Relaxed structures from a DFT study of one He atom in amorphous HfSiO4

They can include metastable forms, forms that only their symmetry keeps from distorting, and reference structures, such as a clean host or a free molecule. Many lattices were held, and may come from another functional. Learned potentials proposed many of the starting structures, and made any amorphous part.

A cell of the film with one added He (1 He, 18 Hf, 72 O and 18 Si atoms), relaxed in r2SCAN+rVV10:
109
Lattice="11.572 0.3556 0.354 0.3579 11.0321 -0.2844 0.3497 -0.2862 11.2527" pbc="T T T"
Hf 0.672 9.718 -0.131
O 1.259 0.5 0.088
O 10.791 6.274 0.194
Si 7.26 7.187 0.248
Hf 3.462 0.75 0.307
O 8.246 11.2 0.251
O 5.366 1.249 0.359
O 10.301 9.408 0.396
O 4.045 9.948 0.628
Si 6.935 1.491 0.701
O 6.003 8.123 0.668
O 11.483 3.954 0.862
O 2.718 4.354 1.015
Si 9.475 10.653 1.127
O 10.445 0.626 1.512
Si 11.114 5.426 1.554
O 7.979 6.934 1.685
O 1.364 9.304 1.693
Hf 0.316 1.637 1.755
O 2.448 1.767 1.825
O 0.791 5.78 1.974
O 7.073 1.966 2.252
O 7.363 4.52 2.297
Si 2.26 5.194 2.291
O 9.872 5.377 2.543
O 8.892 10.228 2.555
Si 8.309 5.746 2.707
O 4.984 3.49 2.789
O 3.353 6.234 2.896
Si 6.581 3.314 3.023
Si 0.92 9.813 3.154
He 6.215 8.692 3.318
Hf 3.492 2.403 3.355
O 11.331 3.291 3.428
O 0.601 0.431 3.457
O 2.154 4.144 3.545
O 4.365 0.644 3.608
O 11.045 9.537 3.805
Si 9.526 10.043 4.041
O 8.143 6.019 4.294
Si 3.349 6.276 4.531
O 1.765 9.586 4.537
O 6.863 3.317 4.607
Hf 0.492 3.524 4.79
O 8.786 8.81 4.777
O 2.245 2.203 4.998
O 1.846 6.718 5
O 9.131 0.393 5.136
O 4.186 7.596 5.081
Si 4.609 0.384 5.182
O 6.325 10.626 5.298
O 4.116 5.156 5.476
O 3.68 10.708 5.558
O 4.763 1.984 5.749
O 10.858 5.395 5.77
Hf 1.311 0.488 5.882
Hf 8.76 5.433 6.023
Hf 2.666 8.625 6.145
O 11.374 2.323 6.167
O 6.811 7.849 6.309
Si 8.329 8.407 6.274
O 8.793 3.458 6.428
O 1.582 4.378 6.505
Hf 6.563 3.122 6.558
Hf 0.573 6.214 6.602
Hf 9.538 1.519 6.746
Hf 3.244 3.206 6.66
Hf 5.269 6.731 6.671
O 0.624 8.28 6.676
Si 7.076 10.86 6.725
O 7.355 1.306 6.931
O 6.806 5.264 6.932
O 9.258 7.21 6.874
O 11.334 11.111 6.93
O 8.275 9.833 7.071
O 1.945 10.21 7.287
O 2.317 1.637 7.446
O 2.496 6.878 7.469
O 4.36 8.694 7.451
O 4.873 3.63 7.696
O 5.967 10.827 7.89
Si 11.744 9.937 8.038
Si 4.957 9.752 8.537
O 4.797 6.253 8.561
O 9.31 1.613 8.731
O 7.3 3.319 8.679
O 10.544 9.035 8.744
O 11.447 6.113 8.827
Hf 1.676 0.74 9.191
O 0.446 2.245 9.185
Hf 6.045 4.797 9.24
O 3.846 10.669 9.32
Hf 2.824 6.566 9.404
O 12.17 10.65 9.544
Si 8.578 2.765 9.563
O 5.685 8.897 9.692
O 9.587 4.016 9.828
O 2.238 4.639 9.819
O 1.26 7.736 10.039
Hf 11.483 4.368 10.056
Hf 10.593 7.647 10.101
O 3.012 2.109 10.356
O 4.773 4.028 10.443
O 8.703 7.552 10.504
Si 3.257 3.662 10.713
O 7.058 5.629 10.675
O 3.904 7.312 10.861
O 7.936 2.312 10.978
Si 5.075 8.4 11.14

A cell of the film with one added He (1 He, 18 Hf, 72 O and 18 Si atoms), relaxed in r2SCAN+rVV10:
109
Lattice="11.572 0.3556 0.354 0.3579 11.0321 -0.2844 0.3497 -0.2862 11.2527" pbc="T T T"
Hf 0.687 9.723 -0.127
O 1.264 0.508 0.09
O 10.788 6.276 0.197
Si 7.265 7.204 0.243
O 8.26 11.192 0.24
Hf 3.466 0.756 0.307
O 5.374 1.239 0.352
O 10.321 9.41 0.404
O 4.038 9.951 0.622
Si 6.943 1.477 0.697
O 6.015 8.147 0.672
O 11.481 3.958 0.866
O 2.726 4.361 1.018
Si 9.487 10.654 1.126
He 5.169 5.672 1.374
O 10.452 0.631 1.514
Si 11.113 5.43 1.556
O 7.955 6.908 1.684
O 1.373 9.309 1.699
Hf 0.319 1.641 1.759
O 2.453 1.772 1.827
O 0.79 5.785 1.973
O 7.077 1.935 2.254
O 7.397 4.478 2.3
Si 2.255 5.196 2.294
O 9.878 5.393 2.553
O 8.899 10.229 2.552
Si 8.308 5.731 2.709
O 5.001 3.473 2.798
O 3.331 6.246 2.907
Si 6.597 3.285 3.028
Si 0.924 9.816 3.158
Hf 3.495 2.404 3.36
O 11.327 3.293 3.432
O 0.605 0.434 3.461
O 2.152 4.142 3.544
O 4.356 0.639 3.609
O 11.05 9.536 3.806
Si 9.53 10.042 4.039
O 8.129 6.006 4.295
Si 3.34 6.282 4.538
O 1.766 9.59 4.543
O 6.876 3.293 4.611
Hf 0.491 3.526 4.792
O 8.788 8.807 4.771
O 2.245 2.206 5.002
O 1.84 6.725 5.01
O 9.134 0.39 5.137
O 4.183 7.601 5.082
Si 4.607 0.382 5.182
O 6.326 10.622 5.291
O 4.112 5.16 5.476
O 3.68 10.71 5.565
O 4.762 1.983 5.747
O 10.857 5.395 5.771
Hf 1.312 0.49 5.886
Hf 8.759 5.431 6.024
O 11.374 2.325 6.17
Hf 2.664 8.628 6.152
O 6.816 7.845 6.305
Si 8.334 8.405 6.269
O 8.794 3.459 6.435
O 1.58 4.382 6.507
Hf 6.563 3.115 6.56
Hf 0.567 6.218 6.606
Hf 9.539 1.518 6.747
Hf 3.242 3.209 6.661
Hf 5.271 6.734 6.666
O 0.622 8.284 6.681
Si 7.077 10.856 6.718
O 7.357 1.302 6.929
O 6.805 5.261 6.933
O 9.265 7.21 6.871
O 11.337 11.115 6.935
O 8.277 9.83 7.066
O 1.947 10.213 7.292
O 2.317 1.641 7.449
O 2.491 6.882 7.474
O 4.361 8.695 7.451
O 4.873 3.628 7.695
O 5.969 10.827 7.883
Si 11.745 9.941 8.044
Si 4.959 9.755 8.535
O 4.795 6.254 8.552
O 9.31 1.61 8.732
O 7.299 3.312 8.682
O 11.446 6.115 8.832
O 10.546 9.042 8.75
Hf 1.679 0.745 9.195
O 0.449 2.249 9.189
Hf 6.049 4.801 9.226
O 3.85 10.675 9.318
Hf 2.832 6.567 9.407
Si 8.578 2.762 9.566
O 12.175 10.654 9.55
O 5.688 8.902 9.69
O 9.586 4.014 9.83
O 2.239 4.643 9.824
O 1.27 7.739 10.043
Hf 11.481 4.371 10.059
Hf 10.605 7.654 10.108
O 3.02 2.116 10.358
O 4.777 4.044 10.439
O 8.72 7.581 10.525
O 7.074 5.667 10.63
Si 3.263 3.669 10.715
O 3.919 7.308 10.862
O 7.939 2.308 10.982
Si 5.081 8.407 11.139

A cell of the film with one added He (1 He, 18 Hf, 72 O and 18 Si atoms), relaxed in r2SCAN+rVV10:
109
Lattice="11.572 0.3556 0.354 0.3579 11.0321 -0.2844 0.3497 -0.2862 11.2527" pbc="T T T"
Hf 0.675 9.721 -0.13
O 1.262 0.501 0.082
O 10.8 6.261 0.192
O 8.259 11.222 0.235
Hf 3.47 0.751 0.297
Si 7.264 7.197 0.255
O 5.373 1.253 0.354
O 10.302 9.415 0.4
O 4.044 9.95 0.625
Si 6.939 1.505 0.699
O 6.01 8.136 0.683
O 11.497 3.935 0.847
O 2.719 4.353 1.009
Si 9.478 10.668 1.121
O 10.453 0.633 1.514
Si 11.114 5.399 1.544
Hf 0.326 1.647 1.744
O 7.991 6.94 1.688
O 1.37 9.309 1.694
O 2.458 1.771 1.81
O 0.783 5.754 1.976
O 7.072 1.977 2.252
O 7.319 4.541 2.299
Si 2.259 5.183 2.292
O 9.852 5.319 2.502
O 8.871 10.258 2.544
Si 8.306 5.737 2.698
O 4.972 3.482 2.799
O 3.347 6.23 2.894
Si 6.569 3.318 3.028
Si 0.928 9.838 3.148
Hf 3.486 2.387 3.357
O 11.345 3.298 3.424
O 0.643 0.452 3.454
O 2.16 4.136 3.548
O 4.366 0.632 3.611
O 11.033 9.62 3.784
Si 9.506 10.085 4.03
He 10.79 7.219 4.09
O 8.175 6.014 4.287
Si 3.35 6.272 4.529
O 1.758 9.584 4.537
O 6.862 3.323 4.61
Hf 0.498 3.514 4.796
O 8.784 8.838 4.761
O 2.25 2.199 5.007
O 1.848 6.711 5.002
O 9.1 0.428 5.134
O 4.186 7.595 5.074
Si 4.612 0.376 5.185
O 6.329 10.618 5.3
O 4.124 5.158 5.476
O 3.68 10.699 5.557
O 4.768 1.976 5.753
O 10.858 5.358 5.809
Hf 1.314 0.483 5.884
Hf 8.76 5.43 6.027
Hf 2.665 8.62 6.141
O 11.375 2.314 6.169
O 6.821 7.84 6.289
Si 8.336 8.412 6.254
O 8.789 3.454 6.434
O 1.593 4.374 6.51
Hf 6.565 3.119 6.562
Hf 0.576 6.207 6.607
Hf 3.251 3.2 6.664
Hf 5.274 6.732 6.665
O 0.622 8.274 6.672
Si 7.077 10.856 6.728
Hf 9.537 1.521 6.756
O 9.276 7.219 6.846
O 7.351 1.304 6.947
O 6.809 5.265 6.934
O 11.328 11.103 6.93
O 8.277 9.827 7.069
O 1.943 10.204 7.286
O 2.326 1.628 7.446
O 4.365 8.689 7.445
O 2.495 6.881 7.473
O 4.879 3.629 7.699
O 5.969 10.819 7.893
Si 11.743 9.93 8.037
Si 4.959 9.743 8.536
O 4.798 6.253 8.556
O 9.308 1.614 8.742
O 7.304 3.328 8.681
O 10.549 9.026 8.748
O 11.452 6.115 8.831
Hf 1.677 0.735 9.189
O 0.447 2.24 9.167
Hf 6.049 4.803 9.242
O 3.846 10.662 9.316
Hf 2.829 6.566 9.407
O 12.17 10.647 9.543
Si 8.58 2.774 9.566
O 5.686 8.889 9.694
O 9.594 4.023 9.823
O 2.245 4.637 9.813
Hf 11.492 4.364 10.044
O 1.265 7.735 10.048
Hf 10.599 7.645 10.111
O 3.016 2.108 10.346
O 4.779 4.027 10.443
O 8.707 7.558 10.509
Si 3.262 3.66 10.709
O 7.054 5.644 10.678
O 3.913 7.304 10.866
O 7.935 2.337 10.985
Si 5.079 8.399 11.146

A cell of the film with one added He (1 He, 18 Hf, 72 O and 18 Si atoms), relaxed in r2SCAN+rVV10:
109
Lattice="11.572 0.3556 0.354 0.3579 11.0321 -0.2844 0.3497 -0.2862 11.2527" pbc="T T T"
Hf 0.679 9.734 -0.161
O 1.266 0.515 0.057
Si 7.269 7.204 0.217
O 8.258 11.223 0.213
Hf 3.47 0.764 0.277
O 5.374 1.265 0.326
O 10.308 9.425 0.365
O 6.013 8.142 0.641
O 4.051 9.962 0.596
Si 6.943 1.511 0.667
O 11.491 3.969 0.831
O 2.726 4.368 0.985
Si 9.482 10.671 1.094
O 10.453 0.641 1.483
Si 11.121 5.439 1.524
Hf 0.324 1.65 1.726
O 7.994 6.952 1.651
O 1.373 9.319 1.662
O 2.456 1.78 1.795
O 0.798 5.794 1.945
O 7.081 1.987 2.217
O 7.364 4.543 2.266
Si 2.267 5.208 2.262
O 9.879 5.388 2.513
O 8.892 10.249 2.52
Si 8.317 5.764 2.676
O 4.99 3.507 2.756
O 3.36 6.248 2.868
Si 6.586 3.333 2.99
Si 0.925 9.827 3.123
Hf 3.5 2.417 3.325
O 0.61 0.444 3.429
O 11.34 3.305 3.398
He 6.223 8.403 3.388
O 2.161 4.158 3.516
O 4.375 0.659 3.575
O 11.047 9.553 3.765
Si 9.529 10.06 4.005
O 8.151 6.038 4.263
Si 3.353 6.287 4.503
O 1.766 9.597 4.508
O 6.868 3.334 4.574
O 8.788 8.826 4.74
Hf 0.5 3.538 4.76
O 2.253 2.217 4.968
O 1.85 6.729 4.97
Si 4.616 0.397 5.15
O 9.137 0.408 5.103
O 4.189 7.606 5.054
O 6.332 10.637 5.264
O 4.121 5.167 5.447
O 3.686 10.72 5.521
O 4.771 1.997 5.718
O 10.865 5.407 5.741
Hf 1.318 0.5 5.851
Hf 8.767 5.448 5.991
O 11.381 2.336 6.136
Hf 2.671 8.638 6.116
Si 8.335 8.422 6.238
O 6.816 7.864 6.277
O 8.799 3.472 6.393
Hf 6.569 3.136 6.525
O 1.588 4.39 6.476
Hf 3.252 3.22 6.63
Hf 0.579 6.226 6.573
Hf 5.276 6.745 6.641
O 0.631 8.292 6.648
Hf 9.544 1.532 6.714
Si 7.082 10.873 6.691
O 9.266 7.226 6.838
O 7.361 1.319 6.898
O 6.813 5.279 6.899
O 11.34 11.124 6.9
O 8.283 9.847 7.036
O 1.953 10.224 7.256
O 2.326 1.649 7.414
O 2.503 6.891 7.439
O 4.366 8.708 7.421
O 4.881 3.644 7.666
O 5.975 10.839 7.857
Si 11.75 9.951 8.008
O 4.804 6.266 8.531
Si 4.964 9.765 8.506
O 7.309 3.336 8.644
O 9.317 1.628 8.699
O 10.551 9.05 8.715
O 11.456 6.128 8.799
Hf 1.684 0.755 9.16
O 0.455 2.26 9.153
Hf 6.053 4.811 9.21
O 3.854 10.683 9.289
Hf 2.831 6.58 9.375
Si 8.586 2.783 9.529
O 12.178 10.665 9.514
O 5.693 8.91 9.662
O 9.596 4.033 9.793
O 2.247 4.653 9.789
Hf 11.492 4.382 10.026
O 1.268 7.751 10.011
Hf 10.6 7.662 10.072
O 3.019 2.122 10.326
O 4.782 4.041 10.413
O 8.709 7.568 10.469
O 7.063 5.648 10.644
Si 3.265 3.675 10.683
O 3.915 7.322 10.832
O 7.94 2.335 10.944
Si 5.084 8.413 11.11
O 11.147 6.002 11.418

A cell of the film with one added He (1 He, 18 Hf, 72 O and 18 Si atoms), relaxed in r2SCAN+rVV10:
109
Lattice="11.572 0.3556 0.354 0.3579 11.0321 -0.2844 0.3497 -0.2862 11.2527" pbc="T T T"
Hf 0.671 9.719 -0.11
O 1.259 0.498 0.1
O 10.786 6.261 0.214
Hf 3.461 0.753 0.32
Si 7.253 7.197 0.271
O 8.256 11.233 0.302
O 5.365 1.251 0.387
O 10.297 9.413 0.414
O 4.027 9.947 0.632
Si 6.931 1.51 0.736
O 6.001 8.143 0.693
O 11.477 3.942 0.881
O 2.7 4.359 1.028
Si 9.481 10.657 1.156
O 10.457 0.62 1.54
Si 11.1 5.411 1.575
O 7.975 6.949 1.708
O 1.373 9.306 1.709
Hf 0.318 1.64 1.771
O 2.444 1.772 1.836
O 0.768 5.769 2.004
O 7.059 1.993 2.284
O 7.319 4.551 2.315
Si 2.243 5.19 2.312
O 9.847 5.354 2.549
O 8.893 10.223 2.576
Si 8.293 5.755 2.725
O 4.961 3.499 2.821
O 3.337 6.231 2.915
Si 6.558 3.338 3.051
Si 0.927 9.813 3.169
Hf 3.479 2.397 3.377
O 11.322 3.286 3.447
O 0.612 0.43 3.481
O 4.345 0.634 3.616
O 2.141 4.138 3.564
O 11.053 9.534 3.813
Si 9.532 10.031 4.056
O 8.142 6.02 4.315
Si 3.34 6.269 4.55
O 6.854 3.346 4.632
O 1.766 9.579 4.554
Hf 0.482 3.518 4.811
O 8.796 8.78 4.767
O 2.236 2.202 5.02
O 1.839 6.713 5.024
O 4.181 7.589 5.094
Si 4.598 0.381 5.189
O 9.133 0.377 5.157
O 6.318 10.62 5.287
O 4.107 5.151 5.497
O 3.674 10.709 5.577
O 4.756 1.983 5.754
O 10.849 5.387 5.788
Hf 1.306 0.482 5.899
Hf 8.751 5.423 6.042
O 11.364 2.316 6.186
Hf 2.656 8.615 6.162
O 6.813 7.847 6.319
Si 8.335 8.395 6.267
O 8.786 3.45 6.45
O 1.571 4.375 6.526
Hf 6.552 3.118 6.58
Hf 0.556 6.213 6.621
Hf 3.234 3.206 6.677
Hf 5.268 6.733 6.685
O 0.609 8.277 6.683
Si 7.073 10.849 6.712
Hf 9.53 1.508 6.765
O 7.343 1.3 6.935
O 9.261 7.204 6.884
O 6.801 5.263 6.957
O 8.289 9.836 7.031
O 11.33 11.11 6.956
O 1.942 10.2 7.305
O 2.309 1.634 7.462
O 2.477 6.883 7.494
O 4.356 8.685 7.46
O 4.865 3.622 7.715
O 5.975 10.8 7.885
Si 11.739 9.93 8.057
Si 4.953 9.744 8.544
O 4.785 6.247 8.571
O 7.288 3.316 8.698
O 9.29 1.604 8.751
O 11.44 6.108 8.847
O 10.544 9.024 8.766
Hf 1.672 0.735 9.206
O 0.438 2.236 9.203
Hf 6.037 4.799 9.259
O 3.853 10.677 9.324
Hf 2.817 6.56 9.425
He 8.04 9.937 9.446
Si 8.567 2.763 9.581
O 12.168 10.643 9.562
O 5.667 8.884 9.704
O 9.58 4.012 9.839
O 2.226 4.633 9.832
Hf 11.477 4.361 10.072
Hf 10.594 7.64 10.128
O 1.256 7.729 10.068
O 3.006 2.108 10.372
O 4.762 4.032 10.461
O 8.703 7.547 10.526
Si 3.247 3.661 10.73
O 7.04 5.644 10.696
O 3.904 7.295 10.883
O 7.924 2.327 11.001
Si 5.065 8.395 11.157

A cell of the film with one added He (1 He, 18 Hf, 72 O and 18 Si atoms), relaxed in r2SCAN+rVV10:
109
Lattice="11.2157 -0.1662 -0.1465 -0.1664 11.2739 -0.4924 -0.1392 -0.4889 11.7162" pbc="T T T"
O 2.533 9.449 -0.397
O -0.007 6.447 -0.131
O 6.969 9.039 -0.133
Si 8.044 10.325 -0.143
Si 9.185 3.066 0.009
O 8.494 6.798 -0.02
Si 2.22 2.162 0.304
O 5.733 5.072 0.3
Hf 6.088 7.206 0.319
O 1.097 3.299 0.355
O 7.639 3.479 0.352
O 9.551 10.207 0.393
Hf 0.15 4.85 1.022
O 7.507 0.29 1.069
O 4.583 8.05 1.109
O 0.916 8.418 1.085
O 9.893 2.96 1.486
Hf 2.912 9.061 1.537
Si 8.698 6.793 1.589
Hf 10.75 9.458 1.728
Hf 5.743 0.661 1.837
O 3.797 10.906 1.825
O 2.577 1.82 1.873
O 5.703 2.565 1.954
O 7.16 6.42 2.039
O 9.743 5.626 2.14
O 1.564 5.709 2.076
O 9.315 8.118 2.228
O 1.351 10.69 2.2
Hf 6.296 4.377 2.319
Si 2.694 0.561 2.846
O 2.642 7.99 3.177
O 4.799 4.795 3.429
Si 1.816 6.642 3.363
Hf 9.83 2.538 3.531
O 10.451 9.958 3.649
O 7.715 4.028 3.749
O 6.091 0.272 3.76
Si 10.291 5.731 3.758
O 0.043 1.513 3.906
O 10.834 4.253 3.921
O 0.28 7.054 3.868
O 8.464 1.25 4.075
O 2.749 0.813 4.417
O 2.518 5.741 4.502
Si 4.056 5.34 4.749
O 9.302 6.491 4.733
Si 7.077 0.92 4.844
Hf 10.123 8.384 4.934
Hf 0.967 0.132 5.041
O 4.922 6.651 5.154
O 8.28 8.981 5.15
O 1.068 9.464 5.296
O 6.551 2.366 5.433
Si 7.469 3.695 5.351
O 5.637 9.133 5.748
O 9.025 3.355 5.844
O 3.996 4.247 5.936
Si 7.15 9.702 6.016
O 7.284 0 6.168
O 6.89 4.818 6.335
Si 4.914 7.799 6.262
He 4.428 0.4 6.569
O 0.691 6.788 6.675
O 0.937 1.017 6.756
O 3.425 7.954 6.883
O 10.445 8.681 6.926
Hf 1.459 8.65 7.028
O 0.034 4.179 7.232
Si 9.694 3.589 7.338
Si 3.595 4.209 7.496
O 5.77 7.287 7.591
O 7.494 9.393 7.602
Si 0.772 5.559 7.697
O 2.423 5.351 7.867
O 3.082 2.796 7.95
O 1.793 10.431 8.04
O 8.972 4.835 8.13
O 9.442 2.218 8.163
Hf 6.839 5.534 8.176
Hf 1.922 1.247 8.412
O 4.772 4.967 8.352
Hf 9.434 9.122 8.582
O 10.187 -0.298 8.956
Hf 3.735 6.867 9.016
O 8.055 7.115 8.967
O 1.987 8.131 9.003
O 0.199 5.914 9.168
O 3.83 0.64 9.33
Si 10.162 1.274 9.294
Hf 6.477 8.532 9.305
O 4.52 8.941 9.312
O 0.464 1.988 9.487
Hf 2.875 10.123 9.764
O 7.182 4.469 9.856
O 10.398 7.92 9.892
O 7.94 9.885 9.938
Hf 9.53 5.811 10.002
O 5.628 6.728 10.038
O 5.721 2.346 10.285
Si 4.474 1.378 10.625
O 2.795 6.289 10.589
O 9.298 1.369 10.704
Hf 1.085 7.36 10.75
Si 6.421 3.618 10.973
O 9.693 3.896 11.038
O 1.852 0.297 11.187
O 3.395 2.366 11.333
O 4.742 0.067 11.575

A cell of the film with one added He (1 He, 18 Hf, 72 O and 18 Si atoms), relaxed in r2SCAN+rVV10:
109
Lattice="11.2157 -0.1662 -0.1465 -0.1664 11.2739 -0.4924 -0.1392 -0.4889 11.7162" pbc="T T T"
O 2.533 9.451 -0.399
O -0.01 6.448 -0.132
O 6.967 9.045 -0.135
Si 8.042 10.33 -0.147
Si 9.179 3.067 0.009
O 8.492 6.801 -0.017
Si 2.211 2.159 0.303
O 5.73 5.08 0.304
Hf 6.088 7.212 0.321
O 1.086 3.295 0.358
O 7.634 3.482 0.352
O 9.547 10.21 0.397
Hf 0.145 4.851 1.021
O 7.504 0.299 1.055
O 4.583 8.054 1.11
O 0.912 8.422 1.083
O 9.886 2.96 1.486
Hf 2.91 9.064 1.536
Si 8.697 6.795 1.591
Hf 10.748 9.46 1.73
Hf 5.74 0.664 1.83
O 3.797 10.907 1.825
O 2.572 1.817 1.872
O 5.696 2.568 1.951
O 7.158 6.423 2.042
O 9.74 5.625 2.14
O 1.561 5.709 2.074
O 9.316 8.118 2.231
O 1.352 10.689 2.205
Hf 6.292 4.378 2.319
Si 2.695 0.562 2.848
O 2.64 7.99 3.173
O 4.793 4.794 3.429
Si 1.814 6.641 3.361
Hf 9.832 2.535 3.53
O 6.095 0.27 3.748
O 7.709 4.026 3.749
O 10.451 9.958 3.652
Si 10.29 5.728 3.758
O 0.046 1.51 3.904
O 10.835 4.251 3.918
O 0.277 7.054 3.866
O 8.466 1.247 4.071
O 2.753 0.813 4.421
O 2.514 5.742 4.502
Si 4.052 5.34 4.749
O 9.302 6.485 4.735
Si 7.078 0.914 4.836
Hf 10.123 8.379 4.931
Hf 0.969 0.13 5.043
O 8.276 8.968 5.141
O 4.92 6.65 5.154
O 1.073 9.463 5.293
O 6.553 2.357 5.432
Si 7.466 3.689 5.35
O 5.632 9.132 5.746
O 9.024 3.355 5.841
O 3.992 4.248 5.936
Si 7.15 9.691 6.009
O 7.286 -0.012 6.156
O 6.885 4.809 6.336
Si 4.912 7.797 6.262
O 0.688 6.79 6.674
O 0.933 1.017 6.757
O 3.423 7.95 6.885
O 10.444 8.685 6.92
Hf 1.458 8.65 7.027
O 0.031 4.182 7.23
Si 9.692 3.59 7.335
Si 3.591 4.21 7.496
O 5.769 7.284 7.59
O 7.498 9.381 7.593
Si 0.768 5.561 7.697
O 3.075 2.797 7.948
O 2.419 5.352 7.869
O 1.792 10.432 8.039
O 8.968 4.834 8.128
O 9.44 2.219 8.159
Hf 6.836 5.531 8.175
Hf 1.917 1.247 8.412
O 4.768 4.967 8.353
Hf 9.434 9.124 8.577
He 7.072 0.715 8.759
O 10.183 -0.296 8.954
Hf 3.733 6.867 9.018
O 8.053 7.111 8.969
O 1.986 8.133 9.003
O 0.194 5.916 9.167
O 3.828 0.644 9.323
Si 10.158 1.277 9.293
Hf 6.478 8.529 9.303
O 4.521 8.943 9.309
O 0.459 1.991 9.487
Hf 2.876 10.124 9.762
O 7.18 4.472 9.858
O 10.396 7.923 9.89
O 7.942 9.882 9.933
Hf 9.525 5.811 10.002
O 5.625 6.73 10.04
O 5.704 2.362 10.29
Si 4.464 1.386 10.623
O 2.79 6.29 10.59
O 9.292 1.371 10.701
Hf 1.081 7.363 10.749
Si 6.415 3.626 10.976
O 9.687 3.898 11.039
O 1.848 0.296 11.181
O 3.381 2.369 11.329
O 4.734 0.072 11.569

A cell of the film with one added He (1 He, 18 Hf, 72 O and 18 Si atoms), relaxed in r2SCAN+rVV10:
109
Lattice="11.2157 -0.1662 -0.1465 -0.1664 11.2739 -0.4924 -0.1392 -0.4889 11.7162" pbc="T T T"
O 2.519 9.454 -0.4
O -0.007 6.444 -0.132
O 6.964 9.037 -0.128
Si 8.04 10.322 -0.135
Si 9.187 3.064 0.01
O 8.496 6.798 -0.022
Si 2.224 2.16 0.298
O 5.732 5.066 0.295
Hf 6.085 7.199 0.316
O 1.102 3.299 0.354
O 7.641 3.476 0.352
O 9.546 10.206 0.402
Hf 0.153 4.849 1.021
O 7.503 0.287 1.076
O 4.565 8.03 1.088
O 0.913 8.412 1.086
O 9.895 2.958 1.488
Hf 2.908 9.056 1.531
Si 8.699 6.789 1.586
Hf 10.749 9.452 1.731
Hf 5.735 0.666 1.834
O 3.796 10.898 1.819
O 2.58 1.812 1.866
O 5.691 2.57 1.937
O 7.162 6.408 2.033
O 9.747 5.625 2.138
O 1.563 5.708 2.079
O 9.309 8.115 2.23
O 1.348 10.687 2.2
Hf 6.295 4.374 2.315
Si 2.695 0.555 2.843
He 6.44 8.821 3.096
O 2.643 7.992 3.176
O 4.802 4.801 3.429
Si 1.816 6.643 3.365
Hf 9.827 2.537 3.534
O 7.715 4.027 3.747
O 10.448 9.957 3.651
O 6.075 0.304 3.76
Si 10.29 5.732 3.758
O 0.04 1.512 3.911
O 10.83 4.254 3.924
O 0.279 7.055 3.87
O 8.458 1.254 4.085
O 2.753 0.807 4.415
O 2.52 5.745 4.504
Si 4.059 5.345 4.749
O 9.295 6.494 4.728
Si 7.065 0.935 4.849
Hf 10.118 8.386 4.938
Hf 0.968 0.128 5.039
O 4.926 6.658 5.153
O 8.281 8.996 5.169
O 1.063 9.461 5.297
O 6.548 2.381 5.442
Si 7.471 3.705 5.351
O 9.025 3.36 5.844
O 5.632 9.14 5.762
O 4 4.252 5.934
Si 7.144 9.713 6.029
O 7.264 0.009 6.172
O 6.896 4.833 6.331
Si 4.914 7.8 6.268
O 0.692 6.783 6.674
O 0.939 1.013 6.754
O 3.424 7.948 6.886
O 10.445 8.675 6.931
Hf 1.458 8.645 7.028
O 0.034 4.175 7.234
Si 9.694 3.588 7.339
Si 3.598 4.206 7.494
O 5.771 7.287 7.594
O 7.487 9.405 7.613
Si 0.773 5.555 7.698
O 3.085 2.79 7.943
O 2.424 5.345 7.87
O 1.794 10.428 8.037
O 8.973 4.834 8.131
O 9.439 2.216 8.161
Hf 6.84 5.535 8.177
Hf 1.923 1.244 8.41
O 4.774 4.963 8.351
Hf 9.431 9.122 8.584
O 10.186 -0.299 8.956
Hf 3.735 6.862 9.018
O 8.055 7.115 8.967
O 1.986 8.128 9.002
O 0.198 5.913 9.167
O 3.835 0.634 9.318
Si 10.162 1.274 9.292
Hf 6.476 8.53 9.312
O 4.519 8.934 9.319
O 0.463 1.989 9.481
Hf 2.875 10.12 9.761
O 7.185 4.466 9.856
O 10.396 7.919 9.894
O 7.941 9.882 9.947
Hf 9.53 5.81 10.001
O 5.631 6.721 10.037
O 5.726 2.34 10.28
Si 4.477 1.374 10.616
O 2.791 6.287 10.589
O 9.3 1.368 10.703
Hf 1.083 7.359 10.748
Si 6.423 3.613 10.971
O 9.694 3.895 11.038
O 1.853 0.3 11.174
O 3.398 2.363 11.322
O 4.74 0.063 11.567
